Relaxed structures: amorphous Ge29S71

A learned potential made each cell by melting and quenching, and set its density. DFT then relaxed only the atoms.

A cell of the glass (Ge23S56), relaxed in r2SCAN-D3:
79
Lattice="13.4547 0 0 0 13.4547 0 0 0 13.4547" pbc="T T T"
S 3.211 2.021 0.533
S 13.082 4.263 0.741
S 5.121 2.65 1.043
S 8.881 7.777 1.276
S 5.198 12.689 1.408
S 5.826 9.21 1.55
S 1.715 12.136 1.745
Ge 3.28 0.258 1.906
Ge 10.719 11.713 1.866
S 8.419 11.646 2.011
Ge 7.925 9.542 2.256
S 11.894 10.062 2.26
Ge 4.795 10.876 2.574
S 11.164 0.204 3.045
S 2.579 10.736 3.007
Ge 5.037 2.557 3.299
Ge 9.173 7.115 3.383
S 11.348 6.508 3.486
S 3.406 1.182 3.935
S 7.057 1.811 3.854
S 8.016 5.263 3.936
S 4.36 4.463 4.22
S 4.751 7.569 4.427
S 8.436 8.94 4.385
S 5.735 11.178 4.609
Ge 6.053 5.775 4.855
Ge 10.717 13.295 5.177
Ge 12.003 6.959 5.536
S 8.677 12.478 5.627
Ge 5.321 9.289 5.67
S 0.145 8.528 5.835
S 6.736 2.146 5.911
S 10.457 1.835 6.171
S 12.15 11.973 6.334
S 13.165 5.318 6.583
Ge 8.472 0.96 6.687
S 3.403 9.975 6.72
S 10.235 7.497 6.761
S 5.97 5.496 7.072
S 6.838 9.057 7.28
Ge 0.543 7.149 7.54
S 0.375 1.408 7.623
S 3.899 2.558 7.687
S 7.883 5.07 7.722
S 2.762 6.866 8.023
Ge 12.894 12.937 8.197
S 3.278 8.863 8.41
S 5.034 12.579 8.361
S 0.973 11.373 8.587
S 5.64 2.762 8.743
S 2.61 3.637 8.848
Ge 10.854 6.884 8.802
S 8.424 0.792 8.908
S 10.696 4.67 9.105
Ge 5.68 8.665 9.113
Ge 6.254 0.715 9.348
S 12.876 7.649 9.42
Ge 1.183 2.062 9.577
Ge 7.778 6.104 9.718
S 11.685 0.136 10.011
S 9.196 7.838 9.976
S 5.655 6.708 10.1
Ge 5.113 11.773 10.438
Ge 1.577 11.963 10.629
S 6.468 10.015 10.667
S 2.331 0.596 10.794
S 0.178 3.619 10.795
Ge 10.176 4.595 11.305
S 3.332 10.787 11.305
S 7.962 4.723 11.44
S 6.025 0.044 11.479
S 0.107 11.072 12.043
Ge 12.178 12.781 12.079
S 10.485 2.607 12.213
Ge 12.684 2.736 12.606
S 10.953 6.274 12.6
S 12.939 5.878 12.928
S 10.3 12.404 13.113
S 13.375 0.805 13.342

A cell of the glass (Ge23S57), relaxed in r2SCAN-D3:
80
Lattice="13.5124 0 0 0 13.5124 0 0 0 13.5124" pbc="T T T"
Ge 4.015 1.531 0.076
S 3.417 11.322 0.523
S 1.224 7.35 0.691
Ge 13.018 6.022 1.187
S 7.929 5.608 1.275
Ge 0.173 2.635 1.63
S 8.106 2.118 1.684
Ge 6.598 3.796 1.654
S 11.65 1.729 1.75
S 11.241 7.135 1.941
S 0.372 4.591 2.651
S 7.581 6.628 3.047
S 1.516 1.48 3.051
S 5.309 0.469 3.332
Ge 7.521 0.976 3.471
S 8.71 12.595 3.509
S 11.136 2.384 3.621
S 5.829 4.121 3.752
S 0.333 13.47 3.75
S 5.655 10.768 3.962
Ge 11.733 7.283 4.081
S 0.432 7.463 4.275
S 7.553 5.112 4.394
S 4.34 7.397 4.827
S 5.225 12.629 4.842
S 10.54 8.962 4.901
Ge 12.354 1.068 5.004
Ge 4.211 9.594 5.176
S 2.143 10.395 5.167
S 10.966 5.55 5.265
S 8.134 1.72 5.516
Ge 9.123 13.228 5.605
Ge 1.03 8.661 6.07
S 11.278 12.973 6.115
S 13.181 2.72 6.315
S 11.773 6.265 7.031
Ge 11.219 8.473 6.965
Ge 4.143 7.485 7.075
S 8.064 11.898 7.056
S 4.882 9.564 7.321
S 13.044 9.703 7.314
S 1.996 7.293 7.57
S 0.861 1.952 7.802
S 5.114 5.832 8.214
S 9.623 9.134 8.339
Ge 8.011 13.199 8.869
S 6.204 0.977 9.005
S 9.821 0.972 9.071
S 8.563 5.823 9.189
S 13.221 1.543 9.454
Ge 6.571 6.778 9.603
S 6.665 9.019 9.678
S 11.984 6.847 9.901
Ge 9.83 7.523 9.887
S 11.808 11.29 9.923
S 12.389 3.287 10.136
Ge 10.382 12.875 10.508
S 4.746 11.584 10.579
S 8.355 11.953 10.683
Ge 5.193 0.278 10.845
S 1.651 5.506 11.023
S 1.499 12.426 11.078
S 3.643 1.728 11.229
S 12.641 8.277 11.283
S 2.697 8.878 11.416
Ge 12.929 12.001 11.698
Ge 0.106 4.099 11.849
S 6.133 6.519 11.785
Ge 7.175 8.5 11.785
S 9.402 8.309 11.942
Ge 1.09 7.429 11.994
S 11.469 0.068 12.324
Ge 1.957 10.728 12.447
Ge 5.229 11.433 12.74
S 6.134 0.012 12.929
S 11.983 5.057 12.992
S 1.057 2.463 13.076
S 13.427 10.558 13.348
S 5.192 3.57 13.51
S 6.659 9.877 13.462

A cell of the glass (Ge23S56), relaxed in r2SCAN-D3:
79
Lattice="13.4547 0 0 0 13.4547 0 0 0 13.4547" pbc="T T T"
S 2.538 10.534 0.335
S 9.84 10.683 0.481
S 4.502 6.571 0.619
Ge 11.516 5.489 0.779
S 10.124 3.719 1.13
S 0.708 10.898 1.249
S 13.207 9.094 1.478
S 1.765 0.75 1.609
S 6.846 3.804 1.611
Ge 3.855 1.596 1.656
Ge 5.016 4.949 2.052
S 3.258 3.624 2.329
S 5.35 0.309 2.721
S 12.404 6.249 2.707
S 6.749 9.165 3.135
S 3.165 8.501 3.471
S 10.312 8.998 3.483
Ge 1.287 0.692 3.791
S 8.932 5.617 3.792
S 5.433 5.71 4.098
Ge 10.726 6.888 4.054
Ge 5.233 7.929 4.154
S 12.653 0.11 4.297
S 8.16 2.187 4.358
S 11.619 3.583 4.458
Ge 8.432 9.439 4.603
Ge 4.546 0.021 4.784
S 2.506 12.628 4.828
S 1.361 2.621 4.932
Ge 9.51 3.828 5.026
S 8.816 11.591 5.077
Ge 12.757 2.005 5.515
Ge 2.813 8.165 5.624
S 4.734 1.928 5.931
S 5.313 11.698 5.851
Ge 6.929 2.096 6.219
S 11.557 6.837 6.153
S 8.109 8.06 6.305
S 1.426 6.646 6.401
S 4.89 8.232 6.352
S 1.042 8.781 6.712
Ge 7.334 12.071 6.681
S 7.163 4.066 7.247
S 9.225 4.088 7.232
Ge 10.113 8.087 7.286
S 7.788 0.577 7.601
S 12.253 1.959 7.677
S 10.818 10.159 7.775
S 2.265 3.515 8.129
S 7.173 10.714 8.42
S 1.633 13.395 8.423
Ge 0.774 1.983 8.756
S 3.419 6.645 9.068
S 9.936 7.129 9.299
Ge 9.223 10.48 9.288
Ge 2.029 5.028 9.751
S 13.315 5.614 9.85
S 3.102 13.349 9.889
S 8.873 8.541 10.388
S 9.395 12.356 10.496
S 4.166 7.426 10.831
S 0.325 2.08 10.936
S 10.538 3.625 10.998
Ge 12.712 4.023 11.28
S 6.385 4.502 11.506
S 2.203 12.819 11.618
S 2.795 4.231 11.689
S 12.239 10.438 11.675
S 2.372 10.699 11.785
Ge 4.511 5.598 12.052
Ge 10.68 11.936 12.271
S 8.059 1.471 12.611
Ge 10.104 2.348 12.798
S 4.638 1.579 13.017
S 11.399 0.489 13.134
Ge 6.438 2.93 13.084
S 10.527 7.184 13.099
S 13.36 4.619 13.341
Ge 11.501 9.233 13.443

A cell of the glass (Ge23S56), relaxed in r2SCAN-D3:
79
Lattice="13.4547 0 0 0 13.4547 0 0 0 13.4547" pbc="T T T"
Ge 10.982 8.012 0.61
Ge 2.665 1.437 1.034
S 12.657 6.617 1.121
S 4.423 13.395 1.199
S 6.342 8.641 1.411
S 2.303 8.281 1.474
Ge 8.189 7.377 1.576
Ge 13.03 2.009 1.737
S 0.859 0.242 1.85
S 10.993 1.14 2.149
S 7.666 5.282 2.19
S 9.795 2.794 2.356
S 9.871 8.556 2.484
Ge 0.386 7.873 2.551
S 3.226 9.569 2.798
S 3.488 2.497 3.145
S 0.14 3.717 3.113
Ge 4.598 0.464 3.329
Ge 5.126 8.495 3.3
S 12.838 9.732 3.327
S 6.87 0.651 3.613
S 4.648 6.448 3.987
Ge 6.7 5.582 4.17
S 9.573 3.114 4.374
Ge 1.585 2.811 4.52
S 0.825 6.966 4.538
S 3.58 12.532 4.636
Ge 7.586 2.212 5
S 5.848 9.748 5.014
S 8.142 6.922 5.222
S 6.055 3.798 5.34
Ge 13.307 8.805 5.306
S 0.928 1.104 5.629
S 2.272 4.474 5.937
S 1.079 10.455 6.212
Ge 3.219 0.831 6.258
Ge 6.684 8.184 6.337
S 11.592 8.304 6.671
S 8.463 1.49 6.958
S 5.916 12.425 7.289
S 12.395 4.848 7.611
S 5.316 6.872 7.56
S 2.491 3.601 7.752
S 7.668 9.232 8.039
S 1.368 7.4 8.147
S 2.355 13.068 8.096
Ge 12.63 6.989 8.155
Ge 1.323 9.618 8.231
Ge 7.039 0.569 8.376
S 3.654 9.824 8.475
Ge 4.198 12.134 8.66
S 7.782 4.488 8.803
Ge 0.511 3.852 8.877
S 5.391 1.783 9.248
Ge 6.613 7.631 9.201
S 13.32 1.82 9.592
S 0.007 10.576 9.727
S 8.311 12.968 9.901
S 8.104 6.125 9.991
S 11.659 7.364 10.143
Ge 6.243 3.617 10.191
S 4.445 4.985 10.235
S 1.56 1.555 10.736
Ge 4.184 9.879 10.715
S 0.838 4.992 10.768
S 4.798 12.011 10.809
S 9.067 0.962 11.134
S 5.702 8.337 11.137
Ge 13.003 8.843 11.121
S 1.568 7.996 11.737
Ge 1.28 3.283 12.164
S 7.163 3.423 12.243
S 4.113 5.459 12.196
S 2.509 9.778 12.158
S 7.518 1.421 12.445
S 11.814 9.734 12.822
S 3.309 3.722 13.081
S 9.246 6.992 13.08
S 12.785 3.111 13.247

A cell of the glass (Ge23S57), relaxed in r2SCAN-D3:
80
Lattice="13.5124 0 0 0 13.5124 0 0 0 13.5124" pbc="T T T"
S 6.939 5.441 0.012
S 1.232 0.892 0.092
Ge 6.79 7.682 0.257
S 11.211 9.375 0.311
S 10.798 5.824 0.413
S 10.633 2.33 0.482
Ge 3.972 9.962 0.705
Ge 6.133 12.862 0.656
S 1.287 4.147 1.172
S 4.782 1.018 1.319
S 8.159 13.349 1.517
S 5.595 11.04 1.819
Ge 1.371 7.499 1.907
S 0.276 11.706 2.031
Ge 12.395 9.952 2.138
S 7.728 8.196 2.169
S 2.852 9.111 2.422
S 1.952 5.418 2.644
S 8.584 4.562 2.836
S 5.219 5.725 3.081
S 13.118 8.094 3.128
Ge 7.267 6.32 3.424
S 11.08 10.971 3.606
S 10.544 1.971 4.356
S 9.95 9.361 4.408
Ge 9.773 4.072 4.635
Ge 3.837 6.963 4.641
S 11.449 5.528 4.788
S 5.082 8.94 4.912
S 8.382 10.385 5.198
S 8.049 6.861 5.424
S 7.853 0.313 5.866
S 0.057 12.937 6.051
S 0.26 2.98 6.219
Ge 9.537 1.689 6.314
Ge 6.142 7.68 6.345
S 0.914 6.34 6.354
Ge 12.683 4.913 6.536
S 8.74 3.756 6.582
S 4.675 6.121 6.714
S 11.867 9.954 7.027
S 5.133 12.321 6.978
Ge 12.943 1.211 7.261
Ge 8.532 9.942 7.441
S 10.407 8.766 7.802
Ge 7.074 13.059 7.792
S 10.849 1.091 8.017
S 0.841 7.385 8.106
Ge 0.657 12.201 8.083
S 6.874 8.679 8.206
S 11.481 5.115 8.404
S 2.551 11.071 8.587
S 3.997 12.486 8.741
S 12.736 10.642 8.838
S 8.499 11.707 8.819
S 0.628 0.685 9.088
S 6.844 1.323 9.132
S 1.432 6.066 9.595
Ge 12.835 5.609 10.114
S 11.811 7.497 10.846
S 9.489 4.568 11.027
Ge 6.155 0.869 11.201
S 4.032 1.566 11.172
S 11.874 13.457 11.401
S 12.995 3.883 11.583
S 13.041 11.807 11.783
S 9.901 12.977 11.755
S 6.339 12.317 12.001
S 8.351 8.127 12.116
S 7.386 2.237 12.455
Ge 11.018 3.959 12.524
Ge 8.805 6.041 12.529
S 2.802 11.114 12.675
S 4.856 8.388 12.89
Ge 12.175 7.551 13.022
S 0.858 7.373 13.235
Ge 9.01 0.927 13.253
Ge 3.32 1.643 13.285
S 2.845 3.865 13.342
Ge 0.999 12.19 13.487

A cell of the glass (Ge23S56), relaxed in r2SCAN-D3:
79
Lattice="13.4547 0 0 0 13.4547 0 0 0 13.4547" pbc="T T T"
S 6.018 1.452 0.065
S 3.701 4.152 0.674
Ge 12.176 1.029 0.921
S 7.364 4.515 1.286
Ge 5.55 3.172 1.43
S 10.569 11.647 1.475
S 10.116 1.575 1.604
S 0.191 2.489 1.646
S 0.244 6.334 1.636
Ge 0.451 8.572 1.594
S 12.501 12.348 1.645
S 2.448 9.426 2.086
S 9.992 6.285 2.232
Ge 9.952 13.241 2.932
Ge 12.027 6.81 3.014
S 12.383 9.01 3.155
S 1.867 13.376 3.23
S 5.443 2.092 3.349
Ge 0.602 1.785 3.815
S 5.325 5.586 3.935
S 1.944 3.71 4.089
S 9.002 3.419 4.205
S 8.082 13.175 4.167
Ge 9.723 5.528 4.298
Ge 2.564 9.076 4.3
S 11.412 13.142 4.612
S 4.739 8.986 4.845
Ge 5.127 3.618 4.944
S 1.987 7.028 4.939
S 11.843 5.755 4.977
Ge 2.101 12.52 5.236
Ge 4.184 6.886 5.354
S 8.278 6.858 5.371
S 4.319 12.764 5.442
S 1.344 10.451 5.536
S 3.037 3.482 5.805
Ge 9.555 13.042 5.862
Ge 8.566 3.096 6.353
S 0.672 0.09 6.654
S 9.55 10.931 6.657
S 6.361 3.194 6.778
S 9.505 1.281 7.309
Ge 9.027 6.489 7.419
S 4.402 6.419 7.542
S 9.83 4.423 7.645
Ge 4.586 12.769 7.617
S 10.869 7.802 7.753
S 6.697 13.286 7.981
S 5.841 7.76 8.167
S 3.95 10.771 8.378
S 3.641 1.089 8.58
Ge 1.55 0.425 8.671
Ge 9.364 10.684 8.87
S 7.398 6.688 8.96
S 0.254 2.124 9.249
S 10.562 8.862 9.468
S 1.228 8.484 9.647
S 0.269 6.665 9.727
S 7.366 10.201 9.717
S 10.067 12.602 9.822
Ge 6.817 12.329 9.992
S 1.314 12.26 10.216
S 3.237 4.351 10.337
Ge 3.399 11.48 10.407
S 8.563 13.149 11.131
Ge 1.509 5.491 11.166
S 5.071 12.677 11.304
Ge 0.447 2.153 11.473
S 5.821 2.524 11.78
Ge 1.588 8.776 11.834
S 12.149 0.984 12.139
Ge 3.686 3.123 12.127
S 13.433 4.219 12.133
S 3.396 10.044 12.071
S 2.368 1.338 12.265
S 2.416 6.879 12.639
S 7.135 5.473 12.902
S 5.822 6.871 12.919
S 13.291 9.407 13.051
